Relaxed structures: amorphous C58Si33O9 at 2.383 g/cm³

A learned potential made each cell by melting and quenching, and DFT then relaxed it at 0 K.

A cell of the glass, at a fixed density (58 C, 9 O and 33 Si atoms), relaxed in r2SCAN+rVV10:
100
Lattice="10.719 0 0 0 10.719 0 0 0 10.719" pbc="T T T"
Si 6.672 10.203 0.027
C 1.757 1.027 0.052
C 2.065 10.32 0.086
O 5.629 0.718 0.176
O 7.786 7.332 0.197
C 6.135 3.995 0.627
C 8.559 3.995 0.579
C 3.675 4.226 0.59
Si 0.965 3.563 0.746
C 2.347 4.912 0.963
C 4.965 4.627 1.139
Si 9.973 5.071 1.084
C 1.742 1.914 1.301
C 7.372 4.134 1.306
C 2.547 9.723 1.285
Si 1.865 8.083 1.596
Si 5.102 1.171 1.686
Si 3.499 2.702 1.792
Si 5.294 6.315 1.774
Si 7.9 10.312 2.05
Si 3.568 10.463 2.653
C 0.313 8.279 2.79
Si 0.875 1.243 2.871
Si 10.047 9.96 2.924
Si 2.283 5.445 3.065
Si 10.196 6.396 3.062
Si 6.861 1.443 3.158
Si 7.226 3.801 3.157
C 2.448 7.336 3.269
Si 4.255 7.506 3.352
C 4.728 9.281 3.644
C 5.752 6.315 3.704
Si 6.665 9.118 3.669
C 1.436 8.295 3.764
C 2.318 0.564 3.898
Si 3.981 3.887 3.893
C 5.835 4.803 4.153
C 0.642 5.353 4.232
C 6.728 7.337 4.29
Si 0.185 3.455 4.372
Si 8.457 6.629 4.598
Si 8.691 3.266 4.973
Si 1.849 9.802 4.983
Si 2.702 1.985 5.054
Si 9.447 9.506 5.228
C 7.527 9.627 5.326
Si 7.229 0.696 5.421
C 9.714 7.696 5.478
Si 4.271 9.504 5.504
Si 7.156 4.829 5.565
C 0.767 5.913 5.706
C 1.219 2.842 5.809
C 8.622 1.713 5.969
C 0.219 7.252 6.021
Si 6.396 8.275 6.048
C 0.304 10.291 6.114
C 4.63 0.508 6.244
C 3.545 1.372 6.531
C 5.885 0.994 6.607
Si 0.184 1.459 6.846
C 1.743 3.85 6.791
C 1.346 5.241 6.828
O 6.624 5.314 7.054
C 0.816 8.06 7.155
C 0.771 9.45 7.258
C 8.464 2.171 7.374
C 3.627 2.34 7.536
C 6.006 1.945 7.643
C 2.687 3.419 7.748
Si 6.871 6.73 7.832
C 9.684 2.4 7.967
C 7.273 2.376 8.128
C 1.565 5.973 8.112
C 4.838 2.434 8.256
C 1.378 7.369 8.264
C 1.043 0.839 8.405
O 8.41 6.779 8.411
C 1.25 10.159 8.432
C 2.785 4.096 8.992
C 2.08 5.296 9.231
O 5.893 6.738 9.152
C 9.836 2.966 9.265
C 7.365 3.018 9.398
C 4.92 3.156 9.443
C 1.718 8.057 9.512
O 7.672 10.278 9.466
C 1.136 1.587 9.607
C 1.703 9.489 9.598
O 9.68 8.679 9.78
C 0.385 2.799 9.874
C 3.743 3.744 9.941
Si 9.02 7.206 9.862
Si 9.313 10.289 9.923
C 8.619 3.396 9.984
C 6.153 3.36 10.075
C 2.093 5.887 10.545
O 10.019 6.11 10.487
O 5.706 8.901 10.626
C 1.919 7.239 10.679
Si 6.173 7.344 10.654

A cell of the glass, at a fixed density (58 C, 9 O and 33 Si atoms), relaxed in r2SCAN+rVV10:
100
Lattice="10.719 0 0 0 10.719 0 0 0 10.719" pbc="T T T"
C 3.853 1.477 0.037
C 5.981 9.821 0.043
Si 9.98 10.637 0.254
Si 5.618 4.002 0.403
Si 7.877 3.526 0.587
Si 7.987 5.809 0.819
O 1.932 3.461 0.886
C 6.973 10.513 0.922
C 8.375 9.959 1.048
Si 5.151 2.032 1.33
Si 2.621 2.062 1.367
C 6.682 0.969 1.619
C 0.598 10.432 1.576
C 4.928 5.159 1.708
C 8.648 8.849 1.815
C 9.444 5.744 1.87
C 10.018 8.285 1.937
C 10.276 6.896 2.037
C 1.645 0.586 2.056
Si 6.157 6.315 2.099
C 8.472 2.718 2.176
C 0.467 9.138 2.159
C 7.695 1.64 2.515
C 10.043 4.606 2.53
C 0.755 6.443 2.608
C 3.933 2.577 2.688
C 9.6 3.252 2.938
C 0.582 5.093 2.969
C 1.548 8.647 2.965
C 2.432 0.179 3.178
Si 4.176 4.394 3.188
C 1.689 7.264 3.206
Si 7.419 8.57 3.271
C 6.294 7.267 3.61
C 2.432 9.556 3.587
C 7.769 1.361 3.949
C 1.317 4.55 3.965
Si 3.477 1.467 4.066
C 10.322 2.628 4.052
C 2.601 6.701 4.128
C 2.584 5.207 4.329
C 8.921 0.612 4.473
Si 8.569 5.299 4.609
C 3.274 9.039 4.623
C 0.729 3.412 4.664
C 10.019 1.392 4.822
C 7.035 2.023 4.877
C 5.103 4.7 4.854
C 3.31 7.632 4.879
Si 8.326 9.667 5.038
Si 5.654 6.51 5.192
Si 9.263 7.506 5.176
Si 6.671 3.823 5.27
Si 2.15 2.587 5.543
C 3.998 9.708 5.658
Si 10.199 4.235 5.872
Si 3.494 4.512 5.883
Si 4.457 0.746 6.093
C 0.004 0.959 6.12
C 4.173 7.395 6.052
O 10.467 7.486 6.327
C 1.328 1.297 6.526
Si 7.61 6.53 6.454
Si 6.704 1.491 6.634
C 4.407 8.761 6.595
O 0.472 5.09 6.931
C 10.003 0.193 7.067
C 6.773 3.327 7.221
Si 8.197 10.401 7.209
Si 8.549 3.847 7.471
Si 3.618 6.304 7.478
Si 10.362 6.377 7.537
C 1.988 0.637 7.578
C 3.476 0.823 7.781
C 8.641 5.753 7.915
C 4.643 9.124 7.954
C 10.623 10.404 8.232
C 1.298 10.476 8.435
O 9.181 2.714 8.473
C 4.04 10.315 8.542
C 5.129 6.789 8.552
Si 5.652 3.93 8.692
O 0.408 7.011 8.806
C 5.302 8.211 8.838
C 8.505 9.355 8.834
C 5.988 5.792 8.916
Si 3.784 2.342 9.016
O 2.462 3.342 9.046
Si 2.024 6.991 9.085
C 9.759 9.804 9.25
Si 7.715 6.489 9.354
C 7.581 8.396 9.41
Si 2.434 9.363 9.471
C 6.258 8.808 9.841
O 0.08 4.079 9.942
Si 9.636 2.929 10
Si 1.673 4.195 10.186
O 2.173 5.751 10.183
Si 4.24 10.452 10.402
O 10.154 1.502 10.566

A cell of the glass, at a fixed density (58 C, 9 O and 33 Si atoms), relaxed in r2SCAN+rVV10:
100
Lattice="10.719 0 0 0 10.719 0 0 0 10.719" pbc="T T T"
C 3.854 0.276 0.081
Si 0.491 2.481 0.1
Si 9.171 6.322 0.061
C 2.911 5.048 1.028
Si 6.655 5.713 1.013
C 0.005 5.99 1.043
O 8.454 9.381 1.906
C 0.742 3.144 2.098
C 5.499 6.603 2.114
Si 8.686 7.784 2.079
Si 3.623 6.414 2.207
Si 10.403 4.675 2.414
Si 2.635 3.879 2.481
Si 0.124 7.225 2.482
O 9.583 1.085 2.607
Si 8.016 4.833 2.644
Si 8.595 10.581 2.992
O 7.069 0.371 3.057
Si 2.022 8.381 3.13
C 6.202 6.842 3.318
Si 0.112 1.877 3.361
C 7.701 6.753 3.367
C 3.06 5.322 3.665
Si 4.383 2.629 3.792
C 0.115 5.813 3.821
C 1.413 0.606 4.051
Si 6.408 1.421 4.126
C 1.774 9.981 4.244
Si 1.75 6.393 4.388
O 9.196 9.962 4.376
Si 7.229 3.561 4.473
C 5.554 6.826 4.559
C 8.277 6.757 4.708
Si 4.398 5.446 4.905
Si 2.628 1.634 5.034
C 10.187 2.848 4.989
C 5.31 3.806 5.103
Si 9.683 5.693 5.238
C 8.992 3.889 5.381
C 6.17 7.054 5.813
C 7.605 7.067 5.868
Si 9.524 10.365 5.936
Si 1.115 3.146 5.999
Si 1.738 9.337 6.126
Si 6.707 0.735 6.42
O 0.076 9.402 6.392
Si 2.282 7.034 6.522
Si 10.166 1.728 6.608
C 3.993 6.213 6.562
O 7.987 10.383 6.585
Si 3.799 0.572 6.7
O 5.294 10.594 6.734
C 9.793 6.587 6.936
C 5.322 6.831 6.94
Si 5.256 3.169 7.004
C 8.486 7.117 7.044
Si 8.488 3.21 7.206
O 2.638 10.24 7.219
C 6.869 2.368 7.25
O 4.09 2.014 7.423
Si 3.764 4.846 7.816
Si 1.404 4.333 7.986
C 1.356 6.272 8.01
C 0.003 6.854 7.973
C 8.12 7.873 8.168
C 5.649 7.258 8.254
C 6.8 8.095 8.593
C 10.448 7.904 8.914
C 9.176 8.495 8.909
C 4.622 7.166 9.235
C 3.652 6.053 9.279
Si 9.217 4.286 9.387
C 2.138 6.536 9.368
C 6.645 9.137 9.515
C 8.968 9.747 9.536
C 0.461 4.018 9.678
C 0.76 8.605 9.656
C 1.993 7.953 9.825
C 7.664 10.109 9.759
C 4.41 8.332 10
C 10.018 10.617 9.973
C 5.398 9.352 10.077
C 0.558 9.972 10.077
C 7.402 0.7 10.195
C 9.783 1.263 10.328
C 8.425 1.699 10.292
C 8.029 3.081 10.317
C 3.068 8.692 10.332
C 6.066 1.009 10.406
C 5.617 2.339 10.445
C 6.624 3.393 10.379
C 4.232 2.675 10.48
Si 4.179 4.611 10.488
C 6.021 4.681 10.487
C 1.655 10.716 10.538
C 5.146 10.666 10.513
C 1.897 1.41 10.595
C 3.318 1.604 10.689
Si 1.355 5.388 10.706
C 2.863 10.03 10.697

A cell of the glass, at a fixed density (58 C, 9 O and 33 Si atoms), relaxed in r2SCAN+rVV10:
100
Lattice="10.719 0 0 0 10.719 0 0 0 10.719" pbc="T T T"
C 7.82 1.054 0.05
C 8.036 5.041 0.133
C 2.109 2.617 0.173
O 5.149 1.88 0.348
Si 4.33 5.346 0.521
Si 4.295 9.619 0.543
O 2.775 5.764 0.636
C 7.979 3.698 0.657
C 8.384 7.542 0.891
C 10.064 9.763 0.94
C 0.464 10.628 0.955
C 7.928 6.185 1.06
O 0.422 6.51 1.251
O 5.123 6.533 1.272
C 2.424 2.224 1.41
O 4.607 4.057 1.426
Si 4.302 2.47 1.611
Si 8.023 0.631 1.898
C 8.259 8.546 1.943
C 9.064 9.78 1.943
C 8.108 3.531 2.07
C 0.666 0.623 2.206
C 7.596 5.909 2.39
O 2.152 7.998 2.431
C 1.574 1.603 2.489
C 8.49 2.297 2.632
Si 1.011 6.885 2.744
Si 3.61 8.732 2.661
C 7.86 4.641 2.916
Si 5.077 6.76 2.922
C 7.298 8.359 2.913
C 6.994 6.951 3.249
C 6.788 0.035 3.289
O 1.54 5.504 3.395
Si 10.157 10.546 3.406
C 6.692 9.4 3.689
Si 4.977 2.133 3.85
O 0.033 7.53 3.89
C 8.812 2.226 3.994
Si 4.647 4.621 4.187
C 6.409 0.995 4.318
Si 1.88 2.135 4.343
C 7.979 4.502 4.327
Si 2.324 4.455 4.358
C 9.225 0.943 4.456
Si 3.393 10.202 4.56
C 7.175 6.784 4.704
Si 0.233 8.93 4.822
C 3.546 1.381 4.854
C 8.492 3.323 4.869
C 5.997 8.894 4.921
C 7.642 5.562 5.198
C 4.721 9.22 5.408
C 1.958 9.263 5.363
C 6.664 7.765 5.53
C 8.495 0.419 5.64
C 7.028 0.828 5.559
C 8.595 3.192 6.269
Si 3.951 4.364 6.396
C 4.006 8.433 6.373
C 2.553 8.455 6.36
Si 0.788 2.009 6.515
Si 9.286 9.612 6.484
Si 4.105 2.063 6.64
Si 1.216 4.385 6.59
C 7.74 5.392 6.598
Si 9.217 1.609 6.9
C 6.656 7.563 6.977
C 8.216 4.192 7.149
Si 6.314 1.327 7.174
Si 0.259 6.644 7.193
C 1.76 7.648 7.299
C 7.362 6.405 7.456
Si 4.877 7.48 7.637
Si 7.64 8.94 7.981
Si 2.443 1.67 8.262
C 8.071 1.526 8.385
Si 3.847 5.553 8.394
Si 5.845 10.266 8.525
C 8.158 4.051 8.59
C 4.563 8.937 8.682
Si 9.93 10.459 8.687
C 7.856 6.43 8.792
Si 1.663 4.688 8.919
C 8.06 2.78 9.146
Si 1.77 8.11 9.142
C 8.298 7.682 9.193
C 8.442 0.493 9.445
C 8.079 5.175 9.441
C 3.383 9.06 9.458
C 2.059 2.98 9.622
O 4.794 5.117 9.709
C 0.434 9.374 9.685
Si 2.823 0.068 9.902
C 8.965 8.005 10.398
C 7.932 2.572 10.508
C 10.006 8.964 10.538
C 1.153 10.402 10.5
Si 5.921 0.506 10.611
Si 1.396 6.299 10.625

A cell of the glass, at a fixed density (58 C, 9 O and 33 Si atoms), relaxed in r2SCAN+rVV10:
100
Lattice="10.719 0 0 0 10.719 0 0 0 10.719" pbc="T T T"
Si 3.247 1.295 0.356
C 0.32 8.001 0.427
Si 9.194 1.619 0.479
C 1.738 7.915 0.48
O 8.8 10.694 0.501
Si 5.465 10.474 0.606
Si 0.95 1.67 0.717
C 3.373 6.108 0.836
C 9.215 6.506 0.809
C 7.718 4.557 0.9
C 5.037 4.31 0.96
C 2.29 6.9 1.317
C 10.294 7.235 1.32
C 8.82 5.287 1.429
O 4.555 9.226 1.356
Si 7.565 10.106 1.427
C 3.881 4.952 1.469
C 7.205 3.369 1.593
C 5.822 3.474 1.811
O 7.576 8.476 1.751
C 8.232 2.349 2.037
Si 4.57 1.119 2.322
C 1.577 6.415 2.439
C 3.246 4.552 2.677
C 9.451 4.94 2.656
C 0.141 6.975 2.658
C 5.066 2.861 2.925
Si 0.882 1.923 3.017
Si 4.459 9.619 2.964
C 2.071 5.275 3.098
Si 8.066 0.84 3.24
Si 9.491 3.188 3.175
C 3.729 3.423 3.331
Si 7.165 8.069 3.282
C 10.171 5.87 3.361
O 5.851 8.999 3.63
O 6.609 6.581 3.659
O 3.108 9.061 3.702
Si 10.297 0.244 3.901
Si 10.221 8.526 3.997
O 8.573 8.265 4.082
O 3.962 6.735 4.251
Si 2.663 2.433 4.548
Si 5.816 3.323 4.608
Si 1.433 4.94 4.755
C 10.489 5.727 4.767
Si 5.441 6.369 4.811
Si 3.024 7.923 4.916
Si 8.077 3.158 5.005
O 5.393 4.794 5.185
C 7.698 1.28 5.265
C 5.203 1.82 5.448
C 3.855 1.383 5.515
C 6.283 0.952 5.645
C 10.159 0.923 5.716
C 1.601 3.375 5.692
Si 0.619 7.319 5.673
C 5.991 10.34 5.946
C 8.731 0.504 5.975
Si 9.399 4.806 6.041
C 3.571 0.108 6.071
C 4.663 9.924 6.053
Si 10.653 2.767 6.25
C 5.517 7.459 6.318
C 4.317 8.489 6.267
C 7.048 9.477 6.387
C 6.774 8.172 6.744
C 8.351 10.072 6.651
C 2.345 10.418 6.78
Si 2.218 4.716 6.921
Si 0.651 0.348 6.998
Si 0.151 5.719 7.596
C 3.728 8.628 7.606
C 9.192 9.426 7.621
C 7.554 7.626 7.817
C 2.606 9.467 7.821
C 10.493 9.81 7.938
Si 5.304 6.462 8.041
C 8.656 8.329 8.32
Si 0.206 2.242 8.536
C 7.027 6.549 8.524
C 4.251 7.832 8.55
Si 3.423 4.044 8.825
C 0.447 9.229 9.021
C 1.865 9.159 9.031
Si 8.657 2.707 9.173
Si 4.596 0.529 9.329
Si 5.288 2.738 9.412
Si 10.214 4.491 9.507
C 4.614 5.408 9.5
C 9.216 7.92 9.544
C 7.535 6.157 9.775
C 3.617 7.654 9.76
C 10.448 8.454 9.951
Si 1.504 3.531 10.105
C 2.445 8.366 10.065
C 3.92 6.434 10.327
C 8.659 6.85 10.274
C 5.608 4.613 10.353
C 6.973 5.109 10.558

A cell of the glass, at a fixed density (58 C, 9 O and 33 Si atoms), relaxed in r2SCAN+rVV10:
100
Lattice="10.719 0 0 0 10.719 0 0 0 10.719" pbc="T T T"
Si 3.655 0.675 0.11
Si 4.506 7.163 0.123
C 7.822 9.855 0.077
O 2.94 7.663 0.166
O 5.215 0.264 0.345
C 7.491 4.899 0.706
O 5.365 8.36 0.789
C 10.328 0.551 0.866
Si 6.548 3.265 0.952
Si 1.54 7.486 0.962
O 4.669 5.897 1.134
C 8.04 7.265 1.101
Si 6.064 9.786 1.07
Si 1.089 1.56 1.224
C 8.621 9.635 1.355
Si 1.703 4.469 1.461
C 7.77 5.961 1.603
C 2.609 0.607 1.651
O 1.636 6.077 1.739
C 9.621 10.509 1.801
C 8.364 8.366 1.981
O 1.309 8.719 1.984
C 3.233 3.662 2.083
Si 4.809 4.536 2.056
Si 3.343 1.967 2.732
Si 2.053 9.936 2.823
Si 6.731 1.818 2.979
C 7.783 5.773 3.001
Si 0.477 3.399 3.145
C 8.588 8.125 3.355
Si 5.164 10.135 3.404
C 4.944 1.319 3.54
C 3.513 9.336 3.721
Si 9.893 10.617 3.66
C 8.451 6.768 3.765
Si 6.544 4.756 3.899
C 8.394 1.03 4.155
C 0.972 10.69 4.232
C 9.075 9.08 4.417
C 8.43 2.43 4.473
C 7.014 2.985 4.474
C 9.66 3.181 4.456
Si 2.05 1.495 4.616
C 1.042 4.475 4.749
C 3.311 8.461 4.75
C 9.132 6.443 4.936
C 6.118 9.609 4.886
C 4.804 1.83 4.964
C 2.233 5.112 5.028
Si 9.954 4.9 5.149
Si 7.772 10.287 5.225
C 3.278 5.689 5.336
C 4.452 7.805 5.406
C 5.961 2.467 5.484
Si 0.58 2.863 5.607
C 4.411 6.423 5.639
C 3.587 1.834 5.704
C 5.717 8.552 5.651
Si 9.795 7.911 5.785
Si 1.628 8.075 5.793
Si 6.156 5.738 5.971
Si 0.974 10.35 6.242
C 5.969 2.791 6.836
Si 6.741 7.653 7.038
C 3.536 2.349 7.061
C 10.254 0.459 7.326
Si 7.076 4.138 7.402
Si 9.404 4.781 7.383
C 0.851 2.817 7.506
C 8.778 7.794 7.544
Si 8.359 10.711 7.578
C 4.819 2.596 7.692
Si 2.692 7.646 7.817
C 2.351 2.593 7.89
C 0.11 1.623 8.072
C 0.103 3.97 8.225
C 9.155 6.469 8.331
Si 2.169 9.839 8.415
O 1.527 6.695 8.486
Si 4.875 7.017 8.5
C 8.748 8.992 8.516
Si 10.476 9.982 8.827
C 4.947 2.633 9.135
C 6.926 4.147 9.207
C 2.522 2.444 9.273
Si 0.163 6.397 9.296
C 0.164 1.633 9.448
C 0.408 4.561 9.499
C 8.254 6.306 9.558
O 3.016 10.403 9.693
C 6.141 3.155 9.819
Si 8.091 0.871 9.908
C 3.787 2.252 9.873
C 8.21 8.743 9.856
C 7.635 5.102 10.032
C 10.04 0.664 10.159
C 1.258 2.394 10.188
C 8.179 7.438 10.414
C 1.064 3.9 10.5
O 0.284 7.371 10.632
